Relaxed structures from a DFT study of interstitial F at the threading mixed (a+c) dislocation in GaN (P63mc)

They can include metastable forms and reference structures, such as a clean host or a free molecule. Learned potentials proposed many of the starting structures, and made any amorphous part.

The defect in the dipole's cell (FGa336N336, net moment 1 μB), relaxed in r2SCAN:
673
Lattice="19.2073 -19.3712 2.4399 18.9034 19.3712 -3.2153 0 0 10.3674" pbc="T T T"
N 21.722 9.211 -1.767
N 16.975 11.992 -1.827
N 23.355 11.991 -1.781
N 20.193 11.978 -1.733
N 15.548 14.839 -1.742
N 18.784 14.758 -1.621
N 21.957 14.757 -1.614
Ga 28.046 7.445 -1.512
Ga 13.679 10.176 -1.53
Ga 15.299 7.293 -1.369
Ga 26.46 10.159 -1.37
N 20.654 17.535 -1.402
N 17.478 17.573 -1.393
Ga 16.907 10.112 -1.251
Ga 15.36 12.94 -1.261
Ga 24.918 7.422 -1.203
Ga 23.312 10.154 -1.171
Ga 24.955 12.913 -1.175
Ga 26.619 4.715 -1.138
Ga 18.554 7.346 -1.132
Ga 21.763 7.384 -1.083
Ga 20.13 10.126 -1.132
Ga 18.603 12.889 -1.09
Ga 21.798 12.902 -1.068
Ga 20.332 4.611 -0.917
Ga 23.506 4.648 -0.948
Ga 17.249 15.7 -0.938
Ga 20.409 15.671 -0.905
Ga 28.587 2.085 -0.815
Ga 22.287 1.867 -0.65
Ga 25.44 1.922 -0.721
Ga 19.114 18.454 -0.677
Ga 35.339 0.965 -0.607
Ga 32.2 1.239 -0.605
Ga 19.13 1.824 -0.633
Ga 30.293 -0.523 -0.515
Ga 24.185 -0.886 -0.362
Ga 27.306 -0.786 -0.395
N 32.572 4.777 -0.375
N 7.087 4.645 -0.274
Ga 29.311 -3.503 -0.052
Ga 12.85 0.541 -0.126
Ga 34.169 3.772 -0.109
N 10.36 4.582 -0.105
N 8.869 7.406 -0.059
Ga 9.889 0.844 0.037
N 31.054 -4.41 0.086
Ga 3.581 0.92 0.068
Ga 6.743 0.914 0.05
N 10.537 10.231 0.107
N 12.125 7.331 0.231
Ga 16.78 -3.801 0.308
Ga 5.452 3.698 0.272
Ga 8.661 3.668 0.338
N 29.555 4.803 0.256
N 13.726 4.41 0.413
N 27.984 7.471 0.428
N 13.745 10.167 0.443
Ga 7.216 6.475 0.456
Ga 11.932 3.579 0.564
Ga 10.433 6.42 0.647
N 15.336 7.279 0.603
N 26.414 10.182 0.574
N 12.204 -4.776 0.724
Ga 31.188 4.082 0.707
N 24.895 7.418 0.742
N 16.938 10.108 0.715
N 15.432 12.954 0.709
Ga 15.396 -6.592 0.828
Ga 31.233 -6.238 0.755
N 26.59 4.696 0.803
N 18.572 7.324 0.831
N 20.131 10.128 0.825
N 23.29 10.164 0.779
N 24.911 12.945 0.774
N 10.648 -7.441 0.884
N 17.125 4.503 0.927
Ga 29.61 6.606 0.879
N 21.763 7.373 0.871
Ga 12.089 9.212 0.88
N 18.61 12.909 0.869
N 21.775 12.925 0.885
N 20.357 4.579 1.043
N 23.512 4.629 1.002
Ga 13.677 6.291 1.029
N 17.268 15.727 1.017
N 20.389 15.706 1.049
N 33.505 -1.626 1.056
N 28.637 2.022 1.134
Ga 28.026 9.272 1.059
Ga 13.749 12.019 1.112
N 7.562 -7.391 1.24
Ga 13.845 -4.065 1.183
N 25.459 1.901 1.235
Ga 15.295 9.161 1.211
Ga 12.28 -6.588 1.333
N 9.236 -4.669 1.271
N 32.24 1.319 1.334
N 16.003 1.64 1.347
N 19.155 1.781 1.325
N 22.312 1.837 1.306
Ga 26.506 6.535 1.308
Ga 24.89 9.247 1.344
N 19.082 18.495 1.276
N 30.271 -0.508 1.409
N 35.372 1.038 1.353
Ga 28.194 3.847 1.391
Ga 16.958 6.394 1.412
Ga 18.529 9.186 1.421
Ga 16.98 11.954 1.39
Ga 10.698 -9.244 1.498
N 6.18 -4.61 1.506
Ga 33.4 -3.445 1.491
N 27.275 -0.767 1.547
Ga 23.374 6.481 1.517
Ga 21.731 9.219 1.464
Ga 20.19 11.964 1.494
Ga 23.362 11.986 1.454
Ga 15.668 14.756 1.529
N 11.206 -1.986 1.564
N 21.052 -0.963 1.639
N 24.194 -0.915 1.591
Ga 15.595 3.513 1.583
Ga 20.195 6.445 1.551
Ga 18.801 14.732 1.615
Ga 21.952 14.741 1.619
N 28.797 -3.329 1.745
N 8.07 -1.85 1.691
N 14.757 -1.365 1.699
N 17.886 -1.057 1.712
Ga 18.804 3.651 1.739
Ga 25.125 3.749 1.667
Ga 9.174 -6.507 1.783
N 4.914 -1.832 1.776
Ga 35.179 -0.827 1.795
N 12.831 0.571 1.803
Ga 21.991 3.699 1.758
N 34.144 3.857 1.825
Ga 17.482 17.538 1.835
Ga 20.64 17.514 1.828
Ga 10.838 -3.824 1.851
N 22.97 -3.711 1.907
N 26.105 -3.667 1.911
Ga 32.075 -0.609 1.92
N 19.843 -3.752 2.001
N 3.608 0.943 2.023
N 6.768 0.941 2.004
N 9.903 0.885 1.988
Ga 23.947 0.958 2.017
Ga 27.113 1.089 1.955
Ga 30.356 1.486 2.009
N 23.076 -14.727 2.131
N 24.799 -6.467 2.138
Ga 7.783 -3.709 2.142
Ga 17.659 0.83 2.096
Ga 20.79 0.911 2.061
Ga 33.846 2.004 2.142
N 19.904 -14.728 2.201
N 23.265 -9.234 2.248
N 21.61 -6.494 2.169
N 16.757 -3.885 2.244
Ga 14.652 0.578 2.246
N 5.478 3.722 2.229
N 21.631 -11.987 2.27
N 24.831 -11.971 2.251
N 26.487 -9.202 2.305
N 28.051 -6.397 2.279
Ga 4.659 -3.692 2.271
Ga 25.829 -1.776 2.315
Ga 28.934 -1.539 2.28
N 8.693 3.703 2.301
N 16.784 -14.667 2.393
N 18.475 -11.977 2.433
N 20.089 -9.255 2.351
N 18.466 -6.544 2.361
Ga 19.534 -1.885 2.422
Ga 22.681 -1.838 2.351
Ga 12.879 -1.4 2.404
Ga 9.715 -1.001 2.39
N 7.239 6.492 2.416
Ga 19.619 -18.454 2.549
Ga 16.381 -2.038 2.525
Ga 3.37 -0.922 2.51
Ga 6.537 -0.929 2.463
N 11.965 3.601 2.522
N 31.065 3.755 2.52
N 16.936 -9.263 2.615
Ga 24.583 -4.592 2.623
N 10.469 6.436 2.613
Ga 21.482 -15.686 2.736
Ga 21.452 -4.629 2.666
Ga 27.751 -4.526 2.732
Ga 11.568 1.704 2.718
Ga 8.394 1.821 2.733
Ga 5.225 1.853 2.724
N 15.338 -11.943 2.753
Ga 23.225 -7.38 2.822
N 15.338 -6.564 2.766
N 31.418 -6.275 2.756
Ga 18.37 -4.69 2.845
F 30.869 -3.192 2.815
Ga 2.059 1.847 2.752
N 29.548 6.536 2.817
Ga 18.34 -15.682 2.85
Ga 20.064 -12.925 2.945
Ga 23.226 -12.909 2.855
Ga 21.694 -10.159 2.931
Ga 24.874 -10.127 2.902
Ga 20.08 -7.418 2.938
Ga 26.434 -7.333 2.867
Ga 7.107 4.618 2.947
Ga 32.673 4.675 2.872
N 12.128 9.202 2.853
Ga 28.092 -10.099 3.034
N 13.79 -9.245 3.009
N 13.725 -3.779 3
N 13.739 6.3 3.008
N 27.976 9.24 3
Ga 18.55 -10.171 3.115
Ga 29.709 -7.239 3.144
Ga 10.365 4.537 3.107
N 13.76 12.046 3.085
Ga 16.939 -12.895 3.181
N 12.209 -11.898 3.198
Ga 16.964 -7.447 3.228
Ga 8.855 7.387 3.155
N 15.325 9.163 3.183
N 12.218 -6.529 3.272
Ga 15.312 -4.727 3.323
N 28.098 3.741 3.332
N 26.452 6.487 3.252
N 24.861 9.229 3.29
Ga 10.496 10.201 3.314
Ga 15.415 -10.15 3.446
N 10.642 -9.209 3.439
N 33.425 -3.535 3.384
N 16.985 6.376 3.377
Ga 12.084 7.302 3.44
N 18.542 9.187 3.382
N 21.724 9.21 3.417
N 16.991 11.979 3.357
N 23.357 11.99 3.403
N 15.538 3.521 3.522
Ga 29.699 4.741 3.504
N 20.186 6.423 3.508
N 23.342 6.448 3.467
N 20.197 11.976 3.451
N 15.563 14.817 3.478
Ga 13.834 -12.808 3.596
Ga 31.791 -4.547 3.616
N 25.067 3.686 3.614
Ga 13.761 4.42 3.649
N 18.78 14.759 3.574
N 21.956 14.757 3.573
Ga 13.841 -7.451 3.668
N 9.114 -6.464 3.726
N 35.16 -0.808 3.744
N 18.765 3.62 3.698
N 21.944 3.655 3.712
Ga 28.047 7.445 3.672
Ga 13.698 10.151 3.661
N 10.742 -3.739 3.786
N 32.119 -0.589 3.845
Ga 15.305 7.284 3.816
Ga 26.46 10.159 3.814
N 20.655 17.533 3.784
N 17.48 17.563 3.793
Ga 12.27 -10.112 3.868
N 27.076 0.992 3.918
N 30.3 1.341 3.948
Ga 16.915 10.104 3.936
Ga 15.38 12.922 3.931
Ga 12.354 -4.731 3.971
N 17.613 0.788 4.045
N 20.741 0.861 4.015
N 23.895 0.901 3.973
Ga 26.621 4.713 4.047
Ga 24.919 7.421 3.981
Ga 23.314 10.154 4.013
Ga 24.956 12.913 4.009
Ga 10.716 -7.421 4.128
N 7.718 -3.658 4.087
N 33.853 2.081 4.093
Ga 17.084 4.552 4.142
Ga 18.557 7.343 4.053
Ga 21.765 7.383 4.102
Ga 20.133 10.125 4.053
Ga 18.607 12.888 4.094
Ga 21.8 12.902 4.116
N 4.613 -3.651 4.222
N 28.952 -1.739 4.234
N 14.615 0.549 4.179
Ga 23.508 4.647 4.237
Ga 17.21 15.689 4.25
N 22.643 -1.892 4.306
N 25.809 -1.84 4.273
Ga 33.528 -1.715 4.298
N 12.825 -1.324 4.34
N 9.656 -0.948 4.349
Ga 20.335 4.609 4.268
Ga 20.401 15.669 4.282
N 19.488 -1.941 4.377
N 6.481 -0.881 4.418
Ga 28.596 2.079 4.372
N 19.644 -18.421 4.505
Ga 7.59 -7.39 4.481
Ga 9.268 -4.694 4.515
N 16.381 -2.117 4.475
N 3.325 -0.88 4.464
Ga 22.291 1.865 4.534
Ga 25.447 1.918 4.468
Ga 19.108 18.449 4.507
N 21.418 -4.67 4.616
N 24.609 -4.624 4.58
Ga 35.357 0.979 4.587
Ga 32.211 1.247 4.579
Ga 15.983 1.714 4.571
Ga 19.133 1.823 4.551
N 21.502 -15.662 4.689
Ga 6.179 -4.626 4.744
N 27.906 -4.547 4.679
Ga 30.324 -0.539 4.659
N 11.505 1.789 4.676
N 2.014 1.888 4.705
N 5.182 1.893 4.678
N 8.355 1.87 4.689
N 18.349 -15.644 4.8
N 23.236 -12.892 4.809
N 23.209 -7.392 4.776
N 26.445 -7.342 4.83
N 18.298 -4.747 4.789
Ga 11.155 -2.073 4.798
Ga 24.198 -0.886 4.823
Ga 27.335 -0.8 4.795
N 32.57 4.775 4.808
N 20.058 -12.906 4.894
N 21.681 -10.156 4.882
N 24.881 -10.122 4.86
N 20.036 -7.437 4.885
Ga 8.041 -1.883 4.918
Ga 14.731 -1.284 4.938
Ga 17.872 -0.996 4.934
Ga 21.041 -0.926 4.868
N 7.087 4.643 4.909
N 28.116 -10.105 4.999
Ga 4.892 -1.854 5.005
N 16.911 -12.87 5.123
N 18.515 -10.17 5.059
N 29.744 -7.276 5.114
Ga 22.982 -3.677 5.139
Ga 26.177 -3.62 5.139
Ga 12.852 0.54 5.057
Ga 34.171 3.777 5.075
N 10.361 4.579 5.078
N 8.865 7.398 5.122
N 16.896 -7.479 5.17
Ga 19.843 -3.713 5.235
Ga 9.89 0.843 5.221
Ga 6.745 0.914 5.234
Ga 18.108 -17.503 5.266
N 15.196 -4.819 5.26
Ga 29.479 -3.527 5.325
Ga 3.586 0.921 5.253
N 10.526 10.204 5.285
Ga 19.959 -14.758 5.436
Ga 23.112 -14.751 5.36
N 15.358 -10.168 5.387
Ga 21.614 -6.466 5.401
Ga 24.792 -6.433 5.364
N 29.555 4.796 5.442
N 12.124 7.325 5.415
N 13.765 -12.852 5.535
Ga 21.662 -11.994 5.503
Ga 24.841 -11.976 5.476
Ga 23.273 -9.218 5.478
Ga 26.474 -9.189 5.529
Ga 28.028 -6.383 5.498
N 31.445 -4.419 5.472
Ga 16.784 -3.802 5.491
Ga 5.453 3.698 5.456
Ga 8.662 3.667 5.522
Ga 16.858 -14.715 5.634
Ga 20.117 -9.244 5.588
N 13.766 -7.486 5.607
Ga 18.489 -6.515 5.601
N 13.729 4.408 5.599
Ga 7.214 6.471 5.639
N 27.984 7.469 5.612
N 13.737 10.165 5.634
Ga 18.527 -11.993 5.672
Ga 11.933 3.578 5.748
N 12.207 -10.142 5.807
Ga 10.431 6.417 5.83
N 15.336 7.279 5.789
N 26.414 10.182 5.758
Ga 16.984 -9.274 5.857
N 12.205 -4.776 5.908
Ga 31.188 4.076 5.896
N 24.896 7.417 5.926
N 16.932 10.114 5.901
N 15.397 12.949 5.897
Ga 15.402 -11.98 5.994
Ga 15.397 -6.592 6.011
Ga 31.315 -6.325 5.974
N 26.594 4.689 5.988
N 18.572 7.327 6.015
N 20.128 10.131 6.009
N 23.288 10.165 5.963
N 24.908 12.946 5.958
N 10.649 -7.441 6.067
N 17.126 4.504 6.112
Ga 29.609 6.601 6.062
N 21.764 7.373 6.055
Ga 12.084 9.205 6.065
N 18.595 12.91 6.053
N 21.768 12.926 6.069
N 33.504 -1.683 6.248
N 20.359 4.58 6.227
N 23.518 4.624 6.187
Ga 13.677 6.29 6.213
Ga 28.025 9.27 6.243
N 17.171 15.718 6.207
N 20.355 15.703 6.235
Ga 13.846 -9.275 6.253
N 28.644 2.006 6.322
Ga 13.715 12.028 6.308
Ga 12.276 -11.939 6.442
N 7.562 -7.391 6.424
Ga 13.846 -4.065 6.367
N 25.477 1.882 6.424
Ga 15.289 9.165 6.396
Ga 12.28 -6.588 6.517
N 9.236 -4.669 6.455
Ga 33.157 -3.576 6.489
N 35.368 1.015 6.545
N 32.243 1.318 6.519
N 16.004 1.641 6.531
N 19.158 1.781 6.509
N 22.318 1.835 6.491
Ga 26.506 6.531 6.492
Ga 24.889 9.246 6.527
N 19.059 18.488 6.461
N 30.295 -0.54 6.586
Ga 28.195 3.833 6.577
Ga 16.958 6.396 6.596
Ga 18.525 9.191 6.605
Ga 21.729 9.22 6.648
Ga 16.96 11.968 6.575
Ga 23.358 11.988 6.637
Ga 15.493 14.786 6.643
Ga 10.698 -9.244 6.682
N 6.18 -4.61 6.691
N 11.206 -1.986 6.748
N 27.331 -0.831 6.738
Ga 20.195 6.446 6.735
Ga 23.375 6.478 6.7
Ga 20.18 11.969 6.677
N 21.06 -0.964 6.823
N 24.213 -0.921 6.776
Ga 15.594 3.514 6.765
Ga 18.743 14.737 6.787
Ga 21.932 14.743 6.801
N 8.07 -1.85 6.875
N 14.759 -1.364 6.883
N 17.89 -1.057 6.895
Ga 18.805 3.651 6.923
Ga 21.993 3.697 6.942
Ga 25.131 3.738 6.85
Ga 9.174 -6.507 6.967
Ga 10.839 -3.824 7.035
N 4.915 -1.833 6.96
Ga 35.158 -0.868 6.976
N 12.832 0.571 6.987
N 34.145 3.854 7.009
Ga 17.447 17.531 7.012
Ga 20.623 17.512 7.009
N 22.995 -3.712 7.091
N 26.172 -3.67 7.086
Ga 32.106 -0.606 7.081
Ga 27.135 1.046 7.136
N 18.065 -17.458 7.22
N 19.852 -3.751 7.184
N 29.383 -3.526 7.239
N 3.608 0.942 7.208
N 6.768 0.941 7.188
N 9.903 0.885 7.172
Ga 20.794 0.91 7.245
Ga 23.954 0.952 7.201
Ga 30.352 1.45 7.19
N 23.077 -14.726 7.315
N 24.805 -6.466 7.321
Ga 7.783 -3.709 7.326
Ga 17.661 0.831 7.279
Ga 33.849 2.001 7.325
N 19.908 -14.724 7.385
N 24.83 -11.971 7.434
N 23.265 -9.231 7.432
N 21.613 -6.493 7.352
N 16.76 -3.884 7.427
Ga 14.653 0.578 7.43
N 5.477 3.72 7.413
N 21.632 -11.985 7.453
N 20.09 -9.253 7.535
N 26.484 -9.204 7.49
N 18.467 -6.543 7.544
N 28.052 -6.423 7.454
Ga 4.657 -3.692 7.456
Ga 22.692 -1.84 7.534
Ga 25.848 -1.787 7.504
Ga 28.996 -1.651 7.452
N 8.693 3.702 7.484
N 16.787 -14.664 7.577
N 18.476 -11.975 7.617
Ga 19.538 -1.885 7.605
Ga 12.88 -1.4 7.588
Ga 9.715 -1.001 7.574
Ga 6.537 -0.929 7.647
N 7.236 6.489 7.6
Ga 19.628 -18.45 7.735
Ga 16.383 -2.038 7.709
Ga 3.369 -0.923 7.694
N 11.965 3.602 7.706
N 31.069 3.759 7.709
N 16.936 -9.263 7.798
Ga 21.466 -4.627 7.847
Ga 24.623 -4.588 7.8
Ga 27.846 -4.505 7.847
N 10.468 6.436 7.797
Ga 21.485 -15.684 7.92
N 15.337 -11.943 7.937
N 15.338 -6.564 7.95
N 31.367 -6.351 7.927
Ga 11.568 1.704 7.902
Ga 2.057 1.845 7.935
Ga 8.394 1.821 7.917
Ga 5.224 1.852 7.907
Ga 18.345 -15.677 8.036
Ga 23.226 -12.909 8.038
Ga 23.228 -7.376 8.005
Ga 18.375 -4.689 8.028
N 29.548 6.538 8
N 12.118 9.207 8.038
Ga 20.065 -12.922 8.129
Ga 21.694 -10.157 8.115
Ga 24.872 -10.127 8.086
Ga 20.082 -7.416 8.121
Ga 26.434 -7.329 8.054
Ga 7.106 4.617 8.132
Ga 32.675 4.678 8.056
Ga 28.084 -10.111 8.217
N 13.789 -9.245 8.193
N 13.726 -3.779 8.184
N 13.736 6.304 8.191
N 27.976 9.241 8.183
Ga 18.551 -10.169 8.298
Ga 29.671 -7.279 8.331
Ga 10.365 4.537 8.291
Ga 8.852 7.384 8.34
N 13.709 12.095 8.278
Ga 16.94 -12.892 8.365
N 12.207 -11.9 8.382
Ga 16.965 -7.446 8.412
N 26.451 6.488 8.435
N 15.312 9.179 8.367
N 12.217 -6.529 8.456
Ga 15.314 -4.726 8.506
N 33.147 -3.574 8.459
N 28.097 3.743 8.516
N 24.861 9.23 8.473
Ga 10.481 10.204 8.5
Ga 15.414 -10.15 8.629
N 10.641 -9.21 8.623
Ga 31.439 -4.521 8.62
N 16.98 6.382 8.561
N 23.341 6.449 8.65
Ga 12.082 7.307 8.624
N 18.536 9.192 8.566
N 15.536 3.523 8.705
Ga 29.699 4.742 8.686
N 20.184 6.425 8.691
Ga 13.833 -12.809 8.779
N 25.064 3.687 8.796
Ga 13.76 4.422 8.832
Ga 13.841 -7.45 8.851
N 9.113 -6.464 8.91
N 35.11 -0.838 8.929
N 18.762 3.622 8.881
N 21.942 3.656 8.895
N 10.741 -3.739 8.97
N 32.079 -0.601 9.02
Ga 12.269 -10.113 9.052
N 27.066 0.992 9.094
N 30.288 1.342 9.129
Ga 12.354 -4.73 9.154
N 17.611 0.789 9.228
N 20.737 0.862 9.197
N 23.888 0.901 9.156
Ga 10.715 -7.421 9.312
N 7.713 -3.658 9.272
N 33.841 2.075 9.274
Ga 17.081 4.555 9.324
N 4.6 -3.652 9.406
N 28.922 -1.715 9.397
N 14.614 0.55 9.363
N 22.632 -1.892 9.487
N 25.79 -1.844 9.458
Ga 33.456 -1.761 9.45
N 12.823 -1.324 9.523
N 9.654 -0.948 9.533
N 19.482 -1.941 9.559
N 3.314 -0.882 9.648
N 6.476 -0.882 9.602
N 19.644 -18.425 9.69
Ga 7.588 -7.39 9.665
Ga 9.265 -4.694 9.699
N 16.378 -2.117 9.659
N 21.404 -4.672 9.797
N 24.571 -4.63 9.755
N 27.771 -4.583 9.789
Ga 15.981 1.716 9.754
N 21.501 -15.664 9.873
Ga 6.171 -4.625 9.927
N 11.504 1.789 9.86
N 2.007 1.885 9.889
N 5.179 1.892 9.862
N 8.353 1.87 9.873
N 18.348 -15.651 9.985
N 23.234 -12.895 9.993
N 24.875 -10.128 10.043
N 23.199 -7.397 9.96
N 26.424 -7.353 10.018
N 18.292 -4.749 9.972
Ga 11.153 -2.073 9.982
N 20.056 -12.909 10.078
N 21.677 -10.159 10.066
N 20.032 -7.439 10.068
Ga 8.038 -1.883 10.102
Ga 14.729 -1.284 10.121
Ga 17.869 -0.996 10.118
Ga 21.034 -0.925 10.051
N 18.514 -10.171 10.243
N 28.107 -10.114 10.183
Ga 4.885 -1.854 10.188
N 16.911 -12.872 10.307
N 29.692 -7.297 10.303
Ga 22.964 -3.679 10.319
Ga 26.135 -3.639 10.315
Ga 18.103 -17.513 10.449
N 16.894 -7.479 10.354
N 15.193 -4.819 10.443
Ga 19.836 -3.713 10.418
Ga 23.111 -14.753 10.544
Ga 24.778 -6.434 10.545
Ga 19.957 -14.761 10.62
N 15.358 -10.168 10.57
Ga 21.608 -6.466 10.584
N 13.767 -12.85 10.718
Ga 21.661 -11.996 10.686
Ga 24.839 -11.979 10.66
Ga 23.269 -9.221 10.661
Ga 26.467 -9.193 10.71
Ga 27.996 -6.365 10.669
Ga 16.859 -14.717 10.818
Ga 20.115 -9.245 10.772
N 13.765 -7.486 10.791
Ga 18.487 -6.515 10.785
Ga 18.526 -11.994 10.856
N 12.206 -10.142 10.991
Ga 16.983 -9.274 11.04
Ga 15.403 -11.98 11.178
Ga 13.846 -9.276 11.436
Ga 12.276 -11.939 11.625
N 18.052 -17.467 12.402
